Relaxed surfaces of TaS5 (P21/m)

Miller indices refer to the conventional cell with roughly a = 3.5 Å, b = 11.9 Å, c = 7.2 Å, beta = 104.0°. A slab's termination, or an adsorbate's site, needn't be the most stable one. Unless it was free, the lattice is the bulk crystal's, which may come from another functional.

A (001) slab (20 S and 4 Ta atoms), relaxed in RPBE:
24
Lattice="3.4586 0 0 0 11.8316 0 0 0 25.4235" pbc="T T F"
S 1.018 1.917 6.472
S 1.018 3.998 6.472
S 2.316 8.874 7.499
Ta 2.748 2.958 8.071
S 0.6 6.531 8.196
S 0.6 11.217 8.196
S 2.761 0.614 9.151
S 2.761 5.302 9.151
Ta 0.613 8.874 9.278
S 1.044 2.958 9.85
S 2.343 7.833 10.876
S 2.343 9.914 10.876
S 2.852 1.918 14.548
S 2.852 3.998 14.548
S 0.692 8.874 15.574
Ta 1.124 2.958 16.146
S 2.435 6.53 16.273
S 2.435 11.218 16.273
S 1.137 0.615 17.228
S 1.137 5.301 17.228
Ta 2.447 8.874 17.352
S 2.879 2.958 17.925
S 0.719 7.833 18.951
S 0.719 9.914 18.951

A (001) slab with H added as an adsorbate (1 H, 40 S and 8 Ta atoms), relaxed in RPBE with the first 28 atoms held:
49
Lattice="6.9172 0 0 0 11.8316 0 0 0 25.4235" pbc="T T F"
S 1.018 1.917 5.222
S 4.476 1.917 5.222
S 1.018 3.998 5.222
S 4.476 3.998 5.222
S 2.316 8.874 6.249
S 5.775 8.874 6.249
Ta 2.748 2.958 6.821
Ta 6.206 2.958 6.821
S 0.6 6.531 6.946
S 4.058 6.531 6.946
S 0.6 11.217 6.946
S 4.058 11.217 6.946
S 2.761 0.614 7.901
S 6.219 0.614 7.901
S 2.761 5.302 7.901
S 6.219 5.302 7.901
Ta 0.613 8.874 8.028
Ta 4.072 8.874 8.028
S 1.044 2.958 8.6
S 4.503 2.958 8.6
S 2.343 7.833 9.626
S 5.802 7.833 9.626
S 2.343 9.914 9.626
S 5.802 9.914 9.626
S 2.852 1.918 13.298
S 6.311 1.918 13.298
S 2.852 3.998 13.298
S 6.311 3.998 13.298
S 4.422 8.665 14.069
S 0.95 9.101 14.056
S 2.973 7.087 14.411
S 6.447 10.673 14.447
Ta 4.59 2.82 14.888
Ta 1.105 3.051 14.881
S 2.727 11.425 15.049
S 6.219 6.376 15.058
H 3.604 5.742 15.567
S 4.495 0.452 15.713
S 0.969 5.404 15.816
Ta 6.205 8.748 15.918
Ta 2.728 9.042 15.899
S 0.962 1.018 16.22
S 4.364 4.826 16.374
S 6.352 2.633 16.71
S 2.883 3.19 16.722
S 1.092 7.785 17.405
S 4.525 10.026 17.379
S 0.958 9.88 17.548
S 4.426 7.932 17.561

A (001) slab (40 S and 8 Ta atoms), relaxed in RPBE with the first 28 atoms held:
48
Lattice="6.9172 0 0 0 11.8316 0 0 0 25.4235" pbc="T T F"
S 1.018 1.917 5.222
S 4.476 1.917 5.222
S 1.018 3.998 5.222
S 4.476 3.998 5.222
S 2.316 8.874 6.249
S 5.775 8.874 6.249
Ta 2.748 2.958 6.821
Ta 6.206 2.958 6.821
S 0.6 6.531 6.946
S 4.058 6.531 6.946
S 0.6 11.217 6.946
S 4.058 11.217 6.946
S 2.761 0.614 7.901
S 6.219 0.614 7.901
S 2.761 5.302 7.901
S 6.219 5.302 7.901
Ta 0.613 8.874 8.028
Ta 4.072 8.874 8.028
S 1.044 2.958 8.6
S 4.503 2.958 8.6
S 2.343 7.833 9.626
S 5.802 7.833 9.626
S 2.343 9.914 9.626
S 5.802 9.914 9.626
S 2.852 1.918 13.298
S 6.311 1.918 13.298
S 2.852 3.998 13.298
S 6.311 3.998 13.298
S 4.674 8.657 14.037
S 1.218 9.065 14.036
S 3.263 7.091 14.421
S 6.721 10.632 14.402
Ta 4.586 2.846 14.88
Ta 1.127 3.065 14.88
S 6.397 6.405 14.986
S 2.936 11.336 14.97
S 4.565 0.494 15.737
S 1.102 5.408 15.76
Ta 6.436 8.731 15.888
Ta 2.976 9.01 15.883
S 0.833 1.153 16.364
S 4.29 4.744 16.38
S 6.347 2.728 16.73
S 2.887 3.168 16.731
S 1.321 7.719 17.347
S 4.773 10.035 17.336
S 1.21 9.816 17.548
S 4.673 7.938 17.556

A (001) slab with O added as an adsorbate (1 O, 40 S and 8 Ta atoms), relaxed in RPBE with the first 28 atoms held:
49
Lattice="6.9172 0 0 0 11.8316 0 0 0 25.4235" pbc="T T F"
S 1.018 1.917 5.222
S 4.476 1.917 5.222
S 1.018 3.998 5.222
S 4.476 3.998 5.222
S 2.316 8.874 6.249
S 5.775 8.874 6.249
Ta 2.748 2.958 6.821
Ta 6.206 2.958 6.821
S 0.6 6.531 6.946
S 4.058 6.531 6.946
S 0.6 11.217 6.946
S 4.058 11.217 6.946
S 2.761 0.614 7.901
S 6.219 0.614 7.901
S 2.761 5.302 7.901
S 6.219 5.302 7.901
Ta 0.613 8.874 8.028
Ta 4.072 8.874 8.028
S 1.044 2.958 8.6
S 4.503 2.958 8.6
S 2.343 7.833 9.626
S 5.802 7.833 9.626
S 2.343 9.914 9.626
S 5.802 9.914 9.626
S 2.852 1.918 13.298
S 6.311 1.918 13.298
S 2.852 3.998 13.298
S 6.311 3.998 13.298
S 0.636 8.706 14.308
S 4.132 8.975 14.325
Ta 1.124 2.992 14.903
Ta 4.584 2.967 14.901
S 5.83 6.556 14.94
S 2.471 6.522 14.977
S 2.37 11.101 14.992
S 5.954 11.273 15.113
S 1.021 0.504 15.899
S 1.138 5.301 15.912
S 4.572 5.305 15.94
S 4.681 0.709 16.1
Ta 2.401 8.824 16.095
Ta 5.893 8.84 16.097
S 2.874 2.94 16.655
S 6.358 3.202 16.663
O 0.956 0.431 17.389
S 0.676 7.651 17.612
S 4.148 7.826 17.693
S 4.146 9.91 17.671
S 0.706 9.732 17.784

A (001) slab with O added as an adsorbate (1 O, 40 S and 8 Ta atoms), relaxed in RPBE with the first 28 atoms held:
49
Lattice="6.9172 0 0 0 11.8316 0 0 0 25.4235" pbc="T T F"
S 1.018 1.917 5.222
S 4.476 1.917 5.222
S 1.018 3.998 5.222
S 4.476 3.998 5.222
S 2.316 8.874 6.249
S 5.775 8.874 6.249
Ta 2.748 2.958 6.821
Ta 6.206 2.958 6.821
S 0.6 6.531 6.946
S 4.058 6.531 6.946
S 0.6 11.217 6.946
S 4.058 11.217 6.946
S 2.761 0.614 7.901
S 6.219 0.614 7.901
S 2.761 5.302 7.901
S 6.219 5.302 7.901
Ta 0.613 8.874 8.028
Ta 4.072 8.874 8.028
S 1.044 2.958 8.6
S 4.503 2.958 8.6
S 2.343 7.833 9.626
S 5.802 7.833 9.626
S 2.343 9.914 9.626
S 5.802 9.914 9.626
S 2.852 1.918 13.298
S 6.311 1.918 13.298
S 2.852 3.998 13.298
S 6.311 3.998 13.298
S 2.285 11.258 14.205
S 4.79 8.231 14.422
S 1.077 8.475 14.499
Ta 1.145 2.868 14.88
Ta 4.555 2.916 14.91
O 3.232 10.307 15.048
S 6.03 6.577 15.126
S 6.113 11.214 15.176
S 2.713 6.26 15.379
S 1.18 0.409 15.654
S 4.759 0.683 16.131
S 4.392 5.259 16.072
Ta 2.865 8.612 16.171
Ta 6.35 8.79 16.309
S 0.606 4.76 16.426
S 2.871 2.673 16.673
S 6.359 2.98 16.736
S 1.218 9.914 17.728
S 4.566 9.799 17.824
S 4.601 7.727 17.875
S 1.139 7.846 17.943

A (001) slab with CO added as an adsorbate (1 C, 1 O, 40 S and 8 Ta atoms), relaxed in RPBE with the first 28 atoms held:
50
Lattice="6.9172 0 0 0 11.8316 0 0 0 25.4235" pbc="T T F"
S 1.018 1.917 5.222
S 4.476 1.917 5.222
S 1.018 3.998 5.222
S 4.476 3.998 5.222
S 2.316 8.874 6.249
S 5.775 8.874 6.249
Ta 2.748 2.958 6.821
Ta 6.206 2.958 6.821
S 0.6 6.531 6.946
S 4.058 6.531 6.946
S 0.6 11.217 6.946
S 4.058 11.217 6.946
S 2.761 0.614 7.901
S 6.219 0.614 7.901
S 2.761 5.302 7.901
S 6.219 5.302 7.901
Ta 0.613 8.874 8.028
Ta 4.072 8.874 8.028
S 1.044 2.958 8.6
S 4.503 2.958 8.6
S 2.343 7.833 9.626
S 5.802 7.833 9.626
S 2.343 9.914 9.626
S 5.802 9.914 9.626
S 2.852 1.918 13.298
S 6.311 1.918 13.298
S 2.852 3.998 13.298
S 6.311 3.998 13.298
S 3.252 8.691 13.206
S 6.688 9.146 13.207
S 4.606 7.103 13.532
S 1.14 10.714 13.533
S 1.093 6.54 14.092
S 4.577 11.29 14.193
Ta 4.576 2.948 14.864
Ta 1.126 3.025 14.892
Ta 1.367 8.793 15.052
Ta 4.82 9.002 15.086
S 0.95 5.337 15.744
S 4.532 0.686 15.845
S 4.157 5.008 16.193
S 1.293 0.893 16.251
S 3.139 7.736 16.529
S 6.617 10.025 16.533
S 3.047 3.326 16.725
S 6.511 7.925 16.691
S 3.035 9.845 16.698
S 6.424 3.109 16.805
C 0.133 1.469 17.438
O 6.749 1.013 18.511

A (001) slab with N added as an adsorbate (1 N, 40 S and 8 Ta atoms), relaxed in RPBE with the first 28 atoms held:
49
Lattice="6.9172 0 0 0 11.8316 0 0 0 25.4235" pbc="T T F"
S 1.018 1.917 5.222
S 4.476 1.917 5.222
S 1.018 3.998 5.222
S 4.476 3.998 5.222
S 2.316 8.874 6.249
S 5.775 8.874 6.249
Ta 2.748 2.958 6.821
Ta 6.206 2.958 6.821
S 0.6 6.531 6.946
S 4.058 6.531 6.946
S 0.6 11.217 6.946
S 4.058 11.217 6.946
S 2.761 0.614 7.901
S 6.219 0.614 7.901
S 2.761 5.302 7.901
S 6.219 5.302 7.901
Ta 0.613 8.874 8.028
Ta 4.072 8.874 8.028
S 1.044 2.958 8.6
S 4.503 2.958 8.6
S 2.343 7.833 9.626
S 5.802 7.833 9.626
S 2.343 9.914 9.626
S 5.802 9.914 9.626
S 2.852 1.918 13.298
S 6.311 1.918 13.298
S 2.852 3.998 13.298
S 6.311 3.998 13.298
S 0.623 8.591 14.231
S 4.24 8.94 14.283
S 2.238 10.975 14.69
Ta 1.081 2.96 14.844
S 6.351 6.884 14.769
Ta 4.637 2.926 15.083
S 2.696 6.533 15.052
S 6.009 11.366 15.103
S 1.048 0.456 15.777
S 1.078 5.515 15.766
Ta 2.518 8.866 16.035
S 4.617 0.66 16.114
Ta 5.9 8.973 16.12
N 6.601 2.891 16.197
S 4.774 5.108 16.417
S 2.657 2.806 16.632
S 5.599 3.417 17.35
S 0.764 7.853 17.642
S 4.166 10.044 17.638
S 4.232 7.951 17.721
S 0.792 9.931 17.658

A (001) slab (40 S and 8 Ta atoms), relaxed in RPBE with the first 28 atoms held:
48
Lattice="6.9172 0 0 0 11.8316 0 0 0 25.4235" pbc="T T F"
S 1.018 1.917 5.222
S 4.476 1.917 5.222
S 1.018 3.998 5.222
S 4.476 3.998 5.222
S 2.316 8.874 6.249
S 5.775 8.874 6.249
Ta 2.748 2.958 6.821
Ta 6.206 2.958 6.821
S 0.6 6.531 6.946
S 4.058 6.531 6.946
S 0.6 11.217 6.946
S 4.058 11.217 6.946
S 2.761 0.614 7.901
S 6.219 0.614 7.901
S 2.761 5.302 7.901
S 6.219 5.302 7.901
Ta 0.613 8.874 8.028
Ta 4.072 8.874 8.028
S 1.044 2.958 8.6
S 4.503 2.958 8.6
S 2.343 7.833 9.626
S 5.802 7.833 9.626
S 2.343 9.914 9.626
S 5.802 9.914 9.626
S 2.852 1.918 13.298
S 6.311 1.918 13.298
S 2.852 3.998 13.298
S 6.311 3.998 13.298
S 0.745 8.581 14.278
S 4.324 8.993 14.318
S 2.335 11.055 14.797
Ta 4.564 2.921 14.931
Ta 1.158 2.996 14.865
S 6.466 6.819 14.855
S 2.862 6.525 15.12
S 6.069 11.358 15.107
S 1.058 0.511 15.84
S 1.243 5.501 15.824
S 4.711 0.688 16.101
Ta 2.603 8.893 16.076
Ta 6.002 8.962 16.143
S 5.085 4.974 16.257
S 2.782 2.888 16.67
S 6.293 3.291 16.733
S 0.86 7.881 17.707
S 4.319 7.955 17.744
S 0.876 9.953 17.682
S 4.278 10.044 17.679

A (001) slab with C added as an adsorbate (1 C, 40 S and 8 Ta atoms), relaxed in RPBE with the first 28 atoms held:
49
Lattice="6.9172 0 0 0 11.8316 0 0 0 25.4235" pbc="T T F"
S 1.018 1.917 5.222
S 4.476 1.917 5.222
S 1.018 3.998 5.222
S 4.476 3.998 5.222
S 2.316 8.874 6.249
S 5.775 8.874 6.249
Ta 2.748 2.958 6.821
Ta 6.206 2.958 6.821
S 0.6 6.531 6.946
S 4.058 6.531 6.946
S 0.6 11.217 6.946
S 4.058 11.217 6.946
S 2.761 0.614 7.901
S 6.219 0.614 7.901
S 2.761 5.302 7.901
S 6.219 5.302 7.901
Ta 0.613 8.874 8.028
Ta 4.072 8.874 8.028
S 1.044 2.958 8.6
S 4.503 2.958 8.6
S 2.343 7.833 9.626
S 5.802 7.833 9.626
S 2.343 9.914 9.626
S 5.802 9.914 9.626
S 2.852 1.918 13.298
S 6.311 1.918 13.298
S 2.852 3.998 13.298
S 6.311 3.998 13.298
S 4.17 8.322 13.614
S 0.712 9.424 13.613
S 2.354 6.526 14.725
S 5.812 11.219 14.724
Ta 1.126 2.96 14.894
Ta 4.585 2.955 14.894
S 6.111 6.307 14.967
S 2.652 11.439 14.966
Ta 2.28 8.851 15.3
Ta 5.739 8.894 15.301
S 4.482 0.517 15.899
S 1.025 5.396 15.901
S 1.211 0.675 15.995
S 4.67 5.24 15.995
S 6.361 2.733 16.65
S 2.903 3.182 16.65
S 0.717 8.627 16.982
S 4.175 9.118 16.981
S 4.134 0.508 20.843
C 5.486 11.554 20.947
S 6.837 10.768 21.049

A (001) slab (20 S and 4 Ta atoms), relaxed in r2SCAN+rVV10:
24
Lattice="3.4586 0 0 0 11.8316 0 0 0 25.3776" pbc="T T F"
S 1.082 1.926 7.447
S 1.082 3.99 7.447
S 2.348 8.874 8.333
Ta 2.81 2.958 9.018
S 0.638 6.51 9.06
S 0.638 11.237 9.06
S 2.819 0.591 10.036
S 2.819 5.325 10.036
Ta 0.65 8.874 10.077
S 1.111 2.958 10.755
S 2.378 7.842 11.643
S 2.378 9.905 11.643
S 2.818 1.926 13.734
S 2.818 3.99 13.734
S 0.626 8.874 14.622
Ta 1.087 2.958 15.3
S 2.377 6.507 15.342
S 2.377 11.241 15.342
S 1.099 0.595 16.318
S 1.099 5.321 16.318
Ta 2.386 8.874 16.36
S 2.847 2.958 17.045
S 0.655 7.842 17.931
S 0.655 9.906 17.931

A (001) slab with S3Ta beyond the crystal's formula (58 S and 12 Ta atoms), relaxed in r2SCAN+rVV10:
70
Lattice="6.9172 0 0 0 11.8316 0 0 0 31.6521" pbc="T T F"
S 1.065 1.966 7.545
S 4.462 2.093 7.505
S 1.022 4.043 7.487
S 4.57 4.174 7.538
S 5.872 8.674 8.361
S 2.359 9.124 8.358
S 4.042 6.682 9.01
Ta 6.227 3.019 9.079
Ta 2.772 3.14 9.084
S 0.672 11.318 9.102
S 0.659 6.527 9.166
S 4.234 11.47 9.166
S 5.986 0.51 9.94
S 2.708 5.512 9.988
Ta 4.144 9.024 10.05
Ta 0.681 9 10.086
S 6.353 5.324 10.218
S 1.15 2.741 10.738
S 4.465 3.041 10.775
S 5.836 7.939 11.649
S 2.423 8.004 11.638
S 5.87 10.012 11.627
S 2.416 10.072 11.639
S 2.814 1.922 13.724
S 6.27 1.925 13.72
S 2.81 3.985 13.719
S 6.273 3.987 13.722
S 0.631 8.875 14.624
S 4.089 8.876 14.625
Ta 1.082 2.955 15.286
Ta 4.54 2.957 15.286
S 2.378 6.509 15.341
S 5.837 6.508 15.341
S 2.38 11.24 15.342
S 5.836 11.239 15.34
S 1.094 0.591 16.31
S 4.555 0.593 16.312
S 1.096 5.323 16.311
S 4.553 5.324 16.311
Ta 2.391 8.877 16.366
Ta 5.85 8.874 16.366
S 2.843 2.957 17.028
S 6.301 2.956 17.027
S 0.663 7.846 17.933
S 4.117 7.845 17.93
S 0.659 9.909 17.928
S 4.121 9.907 17.932
S 1.057 1.76 20.013
S 4.521 1.82 20.025
S 1.05 3.828 20.015
S 4.554 3.893 20.003
S 5.925 8.791 20.877
S 2.323 9.091 20.914
S 4.038 6.507 21.434
Ta 2.792 2.832 21.566
Ta 6.247 2.807 21.603
S 0.766 6.319 21.664
S 4.405 11.322 21.712
S 6.156 0.362 22.486
S 2.815 5.305 22.486
S 2.801 0.513 22.55
S 6.349 5.15 22.642
Ta 0.701 8.691 22.568
Ta 4.163 8.813 22.573
S 1.114 2.707 23.294
S 4.518 3.158 23.291
S 5.821 7.657 24.114
S 5.929 9.739 24.148
S 2.409 9.866 24.107
S 2.451 7.788 24.165

A (001) slab with S22 beyond the crystal's formula (42 S and 4 Ta atoms), relaxed in r2SCAN+rVV10:
46
Lattice="6.9172 0 0 0 11.8316 0 0 0 28.4194" pbc="T T F"
S 2.064 0.682 6.942
S 2.064 5.233 6.942
S 3.941 0.561 7.825
S 3.941 5.355 7.825
S 4.738 7.207 8.034
S 4.738 10.541 8.034
S 0.731 1.214 8.431
S 0.731 4.702 8.431
S 1.436 2.958 9.261
S 4.36 7.796 10.001
S 4.36 9.952 10.001
S 2.836 1.925 12.123
S 6.277 1.927 12.117
S 2.836 3.99 12.123
S 6.277 3.989 12.117
S 0.625 8.874 12.982
S 4.067 8.874 13.003
Ta 1.101 2.958 13.675
Ta 4.549 2.958 13.703
S 2.374 6.51 13.723
S 5.832 6.504 13.712
S 2.374 11.237 13.723
S 5.832 11.243 13.712
S 1.099 0.594 14.696
S 4.558 0.588 14.707
S 1.099 5.322 14.696
S 4.558 5.328 14.707
Ta 2.372 8.874 14.745
Ta 5.841 8.874 14.717
S 2.848 2.958 15.437
S 6.323 2.958 15.416
S 0.637 7.841 16.297
S 4.114 7.843 16.303
S 0.637 9.906 16.297
S 4.114 9.905 16.303
S 6.03 1.88 18.418
S 6.03 4.036 18.418
S 2.037 8.874 19.159
S 2.743 7.13 19.989
S 2.743 10.617 19.989
S 5.653 1.291 20.386
S 5.653 4.625 20.386
S 6.449 6.477 20.595
S 6.449 11.27 20.595
S 1.41 6.598 21.478
S 1.41 11.149 21.478

A (001) slab with OH added as an adsorbate (1 H, 1 O, 40 S and 8 Ta atoms), relaxed in RPBE with the first 28 atoms held:
50
Lattice="6.9172 0 0 0 11.8316 0 0 0 25.4235" pbc="T T F"
S 1.018 1.917 5.222
S 4.476 1.917 5.222
S 1.018 3.998 5.222
S 4.476 3.998 5.222
S 2.316 8.874 6.249
S 5.775 8.874 6.249
Ta 2.748 2.958 6.821
Ta 6.206 2.958 6.821
S 0.6 6.531 6.946
S 4.058 6.531 6.946
S 0.6 11.217 6.946
S 4.058 11.217 6.946
S 2.761 0.614 7.901
S 6.219 0.614 7.901
S 2.761 5.302 7.901
S 6.219 5.302 7.901
Ta 0.613 8.874 8.028
Ta 4.072 8.874 8.028
S 1.044 2.958 8.6
S 4.503 2.958 8.6
S 2.343 7.833 9.626
S 5.802 7.833 9.626
S 2.343 9.914 9.626
S 5.802 9.914 9.626
S 2.852 1.918 13.298
S 6.311 1.918 13.298
S 2.852 3.998 13.298
S 6.311 3.998 13.298
S 1.142 8.793 13.978
S 4.714 9.159 14.019
S 2.584 7.235 14.229
S 6.102 10.744 14.464
Ta 1.151 2.938 14.87
Ta 4.559 3.075 14.916
S 6.37 6.308 14.961
S 2.912 11.415 15.031
S 4.581 5.473 15.629
S 1.263 0.563 15.813
Ta 2.872 9.061 15.818
Ta 6.36 8.773 15.873
S 0.946 5.187 16.021
S 5.152 1.086 16.515
S 6.326 2.912 16.731
S 2.859 3.33 16.653
S 4.548 7.697 17.256
S 1.234 7.882 17.442
S 1.073 9.986 17.365
S 4.609 9.779 17.551
H 3.509 1.769 17.73
O 4.251 1.098 17.885
